Relaxed structures from a DFT study of CH3CH(CH3)NH adsorbed on Ni/Si-terminated NiSi(111)

They can include metastable forms and reference structures, such as a clean host or a free molecule. Learned potentials proposed many of the starting structures, and made any amorphous part.

A slab (C3H8NNi42Si48), relaxed in rev-vdW-DF2 with the first 51 atoms held:
102
Lattice="12.2077 0 0 -3.6401 9.4845 0 0 0 25" pbc="T T F"
Si 10.925 0.632 6
Si 5.643 3.794 6
Si 0.36 6.955 6
Ni 10.224 2.833 6.214
Ni 4.942 5.995 6.214
Ni -0.341 9.156 6.214
Si 5.426 0.475 6.349
Si 0.144 3.637 6.349
Si 7.069 6.798 6.349
Si 1.746 1.488 6.425
Si 8.671 4.65 6.425
Si 3.389 7.811 6.425
Ni 3.874 2.291 6.56
Ni -1.409 5.453 6.56
Ni 5.516 8.614 6.56
Si 8.455 1.331 6.774
Si 3.172 4.492 6.774
Si -2.11 7.654 6.774
Ni 6.365 2.25 7.511
Ni 1.083 5.412 7.511
Ni 8.008 8.573 7.511
Ni -0.119 1.743 7.78
Ni 6.806 4.905 7.78
Ni 1.523 8.066 7.78
Si 9.998 2.662 8.517
Si 4.716 5.824 8.517
Si -0.567 8.985 8.517
Ni 2.372 1.702 8.731
Ni 9.297 4.863 8.731
Ni 4.015 8.025 8.731
Si 6.102 0.357 8.942
Si 4.499 2.505 8.866
Si 0.82 3.518 8.942
Si -0.783 5.667 8.866
Si 7.745 6.68 8.942
Si 6.142 8.828 8.866
Ni 8.229 1.16 9.077
Ni 2.947 4.321 9.077
Ni -2.336 7.483 9.077
Si 0.603 0.2 9.291
Si 7.528 3.361 9.291
Si 2.246 6.522 9.291
Ni 10.721 1.119 10.028
Ni 5.438 4.28 10.028
Ni 0.156 7.441 10.028
Ni 4.236 0.612 10.296
Ni -1.046 3.773 10.296
Ni 5.879 6.934 10.296
Si 2.147 1.531 11.033
Si 9.072 4.692 11.033
Si 3.789 7.854 11.033
Ni 6.723 0.548 11.229
Ni 1.441 3.717 11.204
Ni 8.382 6.888 11.205
Si 8.858 1.344 11.414
Si 3.569 4.508 11.406
Si -1.697 7.684 11.407
Si 5.167 2.361 11.499
Si -0.111 5.527 11.473
Si 6.817 8.691 11.492
Ni 0.383 0.011 11.574
Ni 7.308 3.171 11.58
Ni 2.031 6.322 11.573
Si -0.316 2.228 11.792
Si 6.629 5.4 11.777
Si 1.307 8.552 11.797
Ni 9.768 3.141 12.545
Ni 4.454 6.288 12.593
Ni -0.803 9.478 12.559
Ni -1.99 5.792 12.839
Ni 3.285 2.643 12.896
Ni 4.921 8.939 12.859
Si 6.536 0.283 13.635
Si 1.247 3.469 13.59
Si 8.207 6.645 13.603
Ni 5.738 2.522 13.737
Ni 0.44 5.721 13.691
Ni 7.366 8.876 13.713
Si 0.928 0.097 13.945
Si 9.493 1.246 14.022
Ni -0.515 1.89 13.983
Si 7.872 3.196 13.952
Si 4.317 4.358 13.982
Ni 6.483 5.034 13.962
Si 2.549 6.509 13.967
Si -1.102 7.58 14.035
Ni 1.093 8.236 14.004
Si -1.082 4.101 14.238
Si 4.176 0.944 14.273
Si 5.876 7.25 14.251
N 3.377 5.393 15.321
H 4.161 5.956 15.707
H 1.801 4.211 16.024
C 2.627 4.792 16.472
H 3.939 3.051 16.606
H 1.371 6.548 16.761
C 3.542 3.852 17.248
C 2.044 5.899 17.341
H 4.395 4.399 17.681
H 2.846 6.522 17.769
H 2.983 3.383 18.07
H 1.472 5.461 18.171

A slab (C3H8NNi42Si48), relaxed in rev-vdW-DF2 with the first 51 atoms held:
102
Lattice="12.2077 0 0 -3.6401 9.4845 0 0 0 25" pbc="T T F"
Si 10.925 0.632 6
Si 5.643 3.794 6
Si 0.36 6.955 6
Ni 10.224 2.833 6.214
Ni 4.942 5.995 6.214
Ni -0.341 9.156 6.214
Si 5.426 0.475 6.349
Si 0.144 3.637 6.349
Si 7.069 6.798 6.349
Si 1.746 1.488 6.425
Si 8.671 4.65 6.425
Si 3.389 7.811 6.425
Ni 3.874 2.291 6.56
Ni -1.409 5.453 6.56
Ni 5.516 8.614 6.56
Si 8.455 1.331 6.774
Si 3.172 4.492 6.774
Si -2.11 7.654 6.774
Ni 6.365 2.25 7.511
Ni 1.083 5.412 7.511
Ni 8.008 8.573 7.511
Ni -0.119 1.743 7.78
Ni 6.806 4.905 7.78
Ni 1.523 8.066 7.78
Si 9.998 2.662 8.517
Si 4.716 5.824 8.517
Si -0.567 8.985 8.517
Ni 2.372 1.702 8.731
Ni 9.297 4.863 8.731
Ni 4.015 8.025 8.731
Si 6.102 0.357 8.942
Si 4.499 2.505 8.866
Si 0.82 3.518 8.942
Si -0.783 5.667 8.866
Si 7.745 6.68 8.942
Si 6.142 8.828 8.866
Ni 8.229 1.16 9.077
Ni 2.947 4.321 9.077
Ni -2.336 7.483 9.077
Si 0.603 0.2 9.291
Si 7.528 3.361 9.291
Si 2.246 6.522 9.291
Ni 10.721 1.119 10.028
Ni 5.438 4.28 10.028
Ni 0.156 7.441 10.028
Ni 4.236 0.612 10.296
Ni -1.046 3.773 10.296
Ni 5.879 6.934 10.296
Si 2.147 1.531 11.033
Si 9.072 4.692 11.033
Si 3.789 7.854 11.033
Ni 1.44 3.715 11.227
Ni 8.366 6.88 11.228
Ni 6.706 0.565 11.26
Si 8.856 1.337 11.419
Si 3.575 4.516 11.405
Si -1.701 7.668 11.425
Si 5.167 2.382 11.462
Si -0.113 5.526 11.487
Si 6.813 8.691 11.5
Ni 0.387 0.003 11.575
Ni 7.305 3.167 11.576
Ni 2.022 6.329 11.572
Si -0.323 2.221 11.796
Si 6.609 5.389 11.794
Si 1.325 8.54 11.767
Ni 9.761 3.134 12.546
Ni 4.487 6.306 12.542
Ni -0.798 9.459 12.591
Ni 3.286 2.625 12.826
Ni -2 5.768 12.856
Ni 4.916 8.938 12.865
Si 1.272 3.425 13.63
Si 8.199 6.618 13.632
Si 6.513 0.283 13.659
Ni 5.708 2.513 13.688
Ni 0.449 5.671 13.711
Ni 7.367 8.851 13.725
Si 0.93 0.077 13.944
Si 7.842 3.187 13.937
Si 2.58 6.363 13.93
Ni 1.134 8.174 13.939
Si 9.489 1.236 14.033
Ni -0.517 1.869 13.991
Si 4.226 4.396 13.995
Ni 6.43 5.025 13.985
Si -1.071 7.545 14.012
Si -1.083 4.071 14.235
Si 5.841 7.233 14.243
Si 4.113 0.961 14.296
N 3.583 0.988 15.936
H 3.63 3.035 16.249
H 3.384 0.092 16.386
C 3.612 2.119 16.87
H 5.773 2.126 17.1
H 1.444 2.181 17.051
C 2.331 2.137 17.701
C 4.874 2.106 17.734
H 2.26 1.228 18.32
H 4.907 1.194 18.352
H 2.316 3.006 18.376
H 4.901 2.978 18.404

A slab (C3H8NNi42Si48), relaxed in rev-vdW-DF2 with the first 51 atoms held:
102
Lattice="12.2077 0 0 -3.6401 9.4845 0 0 0 25" pbc="T T F"
Si 10.925 0.632 6
Si 5.643 3.794 6
Si 0.36 6.955 6
Ni 10.224 2.833 6.214
Ni 4.942 5.995 6.214
Ni -0.341 9.156 6.214
Si 5.426 0.475 6.349
Si 0.144 3.637 6.349
Si 7.069 6.798 6.349
Si 1.746 1.488 6.425
Si 8.671 4.65 6.425
Si 3.389 7.811 6.425
Ni 3.874 2.291 6.56
Ni -1.409 5.453 6.56
Ni 5.516 8.614 6.56
Si 8.455 1.331 6.774
Si 3.172 4.492 6.774
Si -2.11 7.654 6.774
Ni 6.365 2.25 7.511
Ni 1.083 5.412 7.511
Ni 8.008 8.573 7.511
Ni -0.119 1.743 7.78
Ni 6.806 4.905 7.78
Ni 1.523 8.066 7.78
Si 9.998 2.662 8.517
Si 4.716 5.824 8.517
Si -0.567 8.985 8.517
Ni 2.372 1.702 8.731
Ni 9.297 4.863 8.731
Ni 4.015 8.025 8.731
Si 6.102 0.357 8.942
Si 4.499 2.505 8.866
Si 0.82 3.518 8.942
Si -0.783 5.667 8.866
Si 7.745 6.68 8.942
Si 6.142 8.828 8.866
Ni 8.229 1.16 9.077
Ni 2.947 4.321 9.077
Ni -2.336 7.483 9.077
Si 0.603 0.2 9.291
Si 7.528 3.361 9.291
Si 2.246 6.522 9.291
Ni 10.721 1.119 10.028
Ni 5.438 4.28 10.028
Ni 0.156 7.441 10.028
Ni 4.236 0.612 10.296
Ni -1.046 3.773 10.296
Ni 5.879 6.934 10.296
Si 2.147 1.531 11.033
Si 9.072 4.692 11.033
Si 3.789 7.854 11.033
Ni 6.707 0.558 11.245
Ni 1.446 3.712 11.221
Ni 8.365 6.88 11.222
Si 8.855 1.346 11.412
Si 3.586 4.522 11.409
Si -1.706 7.679 11.404
Si 5.163 2.387 11.455
Si -0.11 5.523 11.483
Ni 2.03 6.306 11.549
Si 6.814 8.693 11.493
Ni 0.387 0.011 11.583
Ni 7.302 3.172 11.582
Si -0.321 2.229 11.8
Si 6.602 5.395 11.798
Si 1.311 8.526 11.831
Ni 9.766 3.142 12.542
Ni 4.476 6.318 12.558
Ni -0.818 9.47 12.595
Ni 3.267 2.664 12.837
Ni -2.004 5.763 12.84
Ni 4.925 8.946 12.857
Si 6.541 0.306 13.607
Si 1.257 3.473 13.626
Si 8.197 6.632 13.624
Ni 5.727 2.551 13.684
Ni 0.436 5.699 13.713
Ni 7.363 8.865 13.723
Si 7.865 3.227 13.941
Si 2.556 6.437 13.919
Si 0.918 0.092 13.953
Si 9.488 1.252 14.032
Ni -0.517 1.892 13.996
Si 4.21 4.432 14.029
Ni 6.424 5.041 13.99
Si -1.087 7.532 13.963
Ni 1.114 8.245 14.071
Si 4.158 1.03 14.169
Si -1.103 4.09 14.254
Si 5.841 7.248 14.253
N 4.075 0.236 15.741
H -0.498 9.415 16.046
H 5.947 0.776 16.457
C 4.967 0.504 16.89
H 4.375 2.589 17.079
H 1.877 7.898 17.106
C 4.448 1.687 17.706
C 1.487 8.721 17.724
H 3.449 1.468 18.117
H 0.518 8.407 18.145
H 5.123 1.904 18.546
H 2.181 8.894 18.559

A slab (C3H8NNi42Si48), relaxed in rev-vdW-DF2 with the first 51 atoms held:
102
Lattice="12.2077 0 0 -3.6401 9.4845 0 0 0 25" pbc="T T F"
Si 10.925 0.632 6
Si 5.643 3.794 6
Si 0.36 6.955 6
Ni 10.224 2.833 6.214
Ni 4.942 5.995 6.214
Ni -0.341 9.156 6.214
Si 5.426 0.475 6.349
Si 0.144 3.637 6.349
Si 7.069 6.798 6.349
Si 1.746 1.488 6.425
Si 8.671 4.65 6.425
Si 3.389 7.811 6.425
Ni 3.874 2.291 6.56
Ni -1.409 5.453 6.56
Ni 5.516 8.614 6.56
Si 8.455 1.331 6.774
Si 3.172 4.492 6.774
Si -2.11 7.654 6.774
Ni 6.365 2.25 7.511
Ni 1.083 5.412 7.511
Ni 8.008 8.573 7.511
Ni -0.119 1.743 7.78
Ni 6.806 4.905 7.78
Ni 1.523 8.066 7.78
Si 9.998 2.662 8.517
Si 4.716 5.824 8.517
Si -0.567 8.985 8.517
Ni 2.372 1.702 8.731
Ni 9.297 4.863 8.731
Ni 4.015 8.025 8.731
Si 6.102 0.357 8.942
Si 4.499 2.505 8.866
Si 0.82 3.518 8.942
Si -0.783 5.667 8.866
Si 7.745 6.68 8.942
Si 6.142 8.828 8.866
Ni 8.229 1.16 9.077
Ni 2.947 4.321 9.077
Ni -2.336 7.483 9.077
Si 0.603 0.2 9.291
Si 7.528 3.361 9.291
Si 2.246 6.522 9.291
Ni 10.721 1.119 10.028
Ni 5.438 4.28 10.028
Ni 0.156 7.441 10.028
Ni 4.236 0.612 10.296
Ni -1.046 3.773 10.296
Ni 5.879 6.934 10.296
Si 2.147 1.531 11.033
Si 9.072 4.692 11.033
Si 3.789 7.854 11.033
Ni 1.442 3.714 11.229
Ni 8.364 6.879 11.228
Ni 6.706 0.565 11.261
Si 8.856 1.336 11.419
Si 3.576 4.514 11.409
Si -1.704 7.668 11.423
Si 5.169 2.38 11.466
Si -0.115 5.526 11.489
Si 6.81 8.689 11.502
Ni 0.382 0.005 11.575
Ni 7.309 3.167 11.57
Ni 2.02 6.328 11.572
Si -0.322 2.221 11.796
Si 6.608 5.387 11.796
Si 1.329 8.54 11.766
Ni 9.764 3.136 12.543
Ni 4.485 6.303 12.544
Ni -0.799 9.46 12.574
Ni 3.285 2.623 12.833
Ni -2.001 5.775 12.859
Ni 4.912 8.941 12.869
Si 1.272 3.434 13.628
Si 8.195 6.623 13.633
Si 6.505 0.286 13.662
Ni 5.717 2.525 13.68
Ni 0.448 5.676 13.713
Ni 7.36 8.854 13.727
Si 0.928 0.058 13.947
Si 7.849 3.199 13.931
Si 2.58 6.37 13.927
Ni 1.134 8.18 13.941
Si 9.49 1.241 14.035
Ni -0.511 1.867 13.99
Si 4.224 4.396 14.008
Ni 6.43 5.03 13.989
Si -1.071 7.559 14.018
Si -1.082 4.071 14.236
Si 5.836 7.236 14.246
Si 4.109 0.958 14.284
N 3.624 1.073 15.933
H 3.196 1.949 16.242
H 0.852 8.79 16.563
C 4.065 0.211 17.035
H 6.016 1.156 17.225
H -1.519 8.751 17.273
C 5.159 0.89 17.861
C -0.771 9.273 17.887
H 2.386 0.672 18.336
H 4.776 1.816 18.319
H 5.512 0.231 18.668
H -0.457 8.606 18.703
